Relaxed point defects in LaPtGaH2 (P63/mmc)

Each is one defect in a periodic cell, named by the atoms that it adds and removes. Nearby atoms may have rearranged, and its site needn't be the most stable one. Unless it was free, the lattice is the bulk crystal's, which may come from another functional.

One La vacancy (Ga14H28La13Pt14), relaxed in r2SCAN:
69
Lattice="2.2491 -3.8955 -8.3073 0 -7.7909 8.3073 -11.2453 3.8955 0" pbc="T T T"
Ga 0.096 -2.656 -6.314
Ga -4.47 -2.598 -6.22
Pt -6.722 -1.31 -6.193
H -2.195 -1.32 -4.592
H 0.013 -5.214 -4.504
H -6.745 -1.289 -4.495
La -2.255 -3.92 -4.156
La -8.991 -0.021 -4.177
La -4.498 0 -4.154
La -6.702 -3.87 -4.134
H -2.254 -6.502 -3.779
H 0.013 -2.599 -3.788
H -9 -2.647 -3.72
H -4.443 -2.563 -3.745
Pt -6.736 -6.468 -2.111
Pt -2.243 -6.496 -2.081
Ga -4.479 -5.177 -2.062
Ga 0.008 -5.226 -2.079
Pt 0.003 -2.64 -2.116
Ga -6.75 -1.292 -2.062
Ga -9.005 -5.278 -2.019
Pt -8.993 -2.643 -2.049
Pt -4.457 -2.558 -2.045
Ga -2.152 -1.252 -1.997
Pt -6.794 1.324 -2.045
H 0.033 -10.408 -0.45
H 0 -2.574 -0.459
H -6.787 -6.511 -0.449
H -2.245 -6.497 -0.387
H -9.003 -2.6 -0.371
H -4.486 -2.593 -0.352
H -6.755 1.313 -0.365
La -4.508 -7.777 0.001
La -0.007 -7.81 -0.001
La -6.747 -3.9 0
La -2.249 -3.891 0
La -8.989 0.019 0.001
La -4.488 -0.014 -0.001
H -2.241 -9.104 0.365
H -4.51 -5.198 0.352
H 0.007 -5.191 0.371
H -6.752 -1.294 0.387
H -2.209 -1.28 0.449
H -8.997 -5.217 0.459
H -9.029 2.617 0.45
Pt -2.202 -9.115 2.045
Ga -6.844 -6.539 1.997
Pt -4.539 -5.233 2.045
Pt -0.003 -5.148 2.049
Ga 0.009 -2.513 2.019
Ga -2.246 -6.499 2.062
Pt -8.999 -5.151 2.116
Ga -9.004 -2.565 2.079
Ga -4.517 -2.614 2.062
Pt -6.753 -1.295 2.081
Pt -2.261 -1.323 2.111
H -4.554 -5.228 3.745
H 0.003 -5.144 3.72
H -9.009 -5.192 3.788
H -6.742 -1.289 3.779
La -2.294 -3.921 4.134
La -0.005 -7.77 4.177
La -6.741 -3.871 4.156
H -2.251 -6.502 4.495
H -9.009 -2.577 4.504
H -6.801 -6.471 4.592
Pt -2.275 -6.481 6.193
Ga -4.527 -5.193 6.22
Ga -9.093 -5.135 6.314
